Relaxed surfaces of TbS2 (P21/c)

Miller indices refer to the conventional cell with roughly a = 7.9 Å, b = 3.9 Å, c = 7.8 Å, beta = 90.2°. A slab's termination, or an adsorbate's site, needn't be the most stable one. Unless it was free, the lattice is the bulk crystal's, which may come from another functional.

A (100) slab (16 S and 8 Tb atoms), relaxed in r2SCAN:
24
Lattice="3.9191 0 0 0 7.8629 0 0 0 29.1201" pbc="T T F"
S 0.795 2.89 7.602
S 1.165 6.821 7.602
Tb 2.674 1.102 8.477
Tb 3.205 5.034 8.477
S 0.605 0.899 10.575
S 2.595 3.089 10.634
S 1.355 4.831 10.575
S 3.283 7.02 10.634
Tb 0.833 2.947 12.782
Tb 1.127 6.878 12.782
S 2.893 1.018 13.52
S 2.986 4.95 13.52
S 0.933 2.975 15.6
S 1.026 6.907 15.6
Tb 2.792 1.047 16.338
Tb 3.086 4.979 16.338
S 0.636 0.905 18.487
S 2.564 3.094 18.545
S 1.324 4.836 18.487
S 3.315 7.026 18.545
Tb 0.714 2.891 20.643
Tb 1.245 6.823 20.643
S 2.754 1.104 21.518
S 3.124 5.035 21.518

A (100) slab (16 S and 8 Tb atoms), relaxed in r2SCAN:
24
Lattice="3.9191 0 0 0 7.8629 0 0 0 31.2514" pbc="T T F"
S 2.512 3.396 7.847
S 1.501 5.206 7.898
Tb 0.764 3.13 9.784
Tb 1.004 6.797 10.043
S 2.916 0.925 10.248
S 2.944 4.995 10.794
S 0.943 2.908 12.661
S 1.041 6.936 12.775
Tb 2.853 1.046 13.375
Tb 3.14 4.949 13.512
S 0.62 0.922 15.603
S 2.58 3.051 15.648
S 1.324 4.789 15.596
S 3.283 7.047 15.655
Tb 1.18 6.887 17.739
Tb 0.894 2.927 17.876
S 3 4.9 18.476
S 2.902 1.065 18.591
S 0.985 6.841 20.458
S 0.956 3.048 21.003
Tb 2.964 5.039 21.208
Tb 2.724 0.843 21.468
S 0.553 0.577 23.404
S 3.46 6.63 23.353

A (112) slab (32 S and 16 Tb atoms), relaxed in r2SCAN with the first 18 atoms held:
48
Lattice="8.8274 0 0 -3.4983 10.5367 0 0 0 26.2541" pbc="T T F"
S 2.986 10.083 11.172
S 2.328 2.177 11.332
S 3.908 7.292 11.343
S 0.538 7.5 11.394
Tb 2.162 4.938 11.533
Tb 0.279 10.387 11.735
Tb 6.937 3.639 12.931
Tb 5.053 9.088 13.133
S 8.386 1.312 13.333
S -2.15 6.526 13.272
S 3.307 6.734 13.323
S 4.229 3.943 13.494
S 4.745 1.884 13.792
S 0.588 4.514 13.953
S 2.168 9.63 13.963
S -1.202 9.838 14.015
Tb 0.422 7.276 14.153
Tb 2.037 2.188 14.355
S 1.085 1.932 8.005
S 4.248 9.869 7.986
S -0.503 7.164 8.087
Tb -1.918 9.541 8.111
Tb -0.038 4.467 8.199
S 4.691 7.812 8.207
S 5.793 4.558 8.599
S 0.535 10.456 8.716
S 2.373 5.207 8.792
Tb 3.645 2.598 9.051
Tb 2.048 8.093 9.212
Tb -0.171 1.27 10.46
Tb -2.098 6.667 10.511
S 5.136 4.323 10.642
S -0.386 4.178 10.713
S -2.233 9.471 10.739
S 5.989 1.605 10.77
Tb 5.216 6.017 15.551
Tb 6.82 0.89 15.745
S 6.688 3.669 15.776
S 4.96 8.867 15.836
S 1.577 9.022 15.892
S 2.485 6.189 16.207
S 3.024 4.113 16.531
S 0.521 1.653 16.617
Tb 0.311 4.452 16.622
S -1.087 6.854 16.571
Tb -1.298 9.703 16.654
S 4.055 1.332 16.777
S 3.615 0.342 18.541

A (102) slab (24 S and 12 Tb atoms), relaxed in r2SCAN:
36
Lattice="3.9191 0 0 0 17.6474 0 0 0 25.107" pbc="T T F"
S 3.054 6.506 7.759
S 2.825 15.33 7.759
S 2.308 1.356 7.923
S 3.571 10.18 7.923
Tb 1.126 7.98 8.936
Tb 0.833 16.804 8.936
Tb 3.104 4.232 9.193
Tb 2.774 13.056 9.193
S 1.278 2.194 9.556
S 0.681 11.017 9.556
S 1.074 5.649 10.501
S 0.886 14.473 10.501
S 2.901 8.393 11.14
S 2.977 17.217 11.14
S 3.308 3.066 11.782
S 2.571 11.89 11.782
Tb 1.108 1.022 12.473
Tb 0.851 9.845 12.473
Tb 2.811 5.948 12.634
Tb 3.068 14.772 12.634
S 0.612 3.903 13.325
S 1.348 12.727 13.325
S 0.942 7.4 13.967
S 1.018 16.224 13.967
S 2.846 1.321 14.606
S 3.033 10.144 14.606
S 2.641 4.776 15.551
S 3.238 13.6 15.551
Tb 0.815 2.737 15.914
Tb 1.145 11.561 15.914
Tb 3.086 7.813 16.171
Tb 2.793 16.637 16.171
S 1.611 5.614 17.184
S 0.348 14.437 17.184
S 0.865 0.464 17.348
S 1.094 9.287 17.348

A (201) slab (24 S and 12 Tb atoms), relaxed in r2SCAN with the first 18 atoms held:
36
Lattice="3.9191 0 0 0 17.5844 0 0 0 27.201" pbc="T T F"
Tb 3.09 8.875 11.227
S 0.629 4.27 11.315
S 1.026 10.927 11.433
S 2.986 17.135 12.231
S 2.588 6.208 12.349
Tb 1.131 1.602 12.437
Tb 2.788 12.386 12.995
S 1.331 7.781 13.083
S 0.933 14.439 13.201
S 2.893 3.062 14
S 3.29 9.719 14.118
Tb 0.829 5.114 14.206
Tb 3.09 15.898 14.764
S 0.629 11.292 14.852
S 1.026 0.365 14.97
S 2.986 6.573 15.768
S 2.588 13.23 15.886
Tb 1.131 8.625 15.974
S 1.378 0.393 6.837
Tb 3.371 2.007 7.932
S 1.268 4.021 7.855
S 1.483 0.246 8.933
Tb 2.775 5.466 9.554
S 0.895 7.472 9.564
S 2.919 13.822 10.362
S 3.323 2.635 10.615
Tb 0.963 15.462 10.742
Tb 2.922 2.038 16.459
S 1.363 14.865 16.586
S 0.96 3.678 16.839
S 2.854 10.028 17.637
Tb 0.815 12.034 17.647
S 3.442 17.254 18.268
S 3.228 13.479 19.346
Tb 1.412 15.493 19.269
S 3.337 17.107 20.364
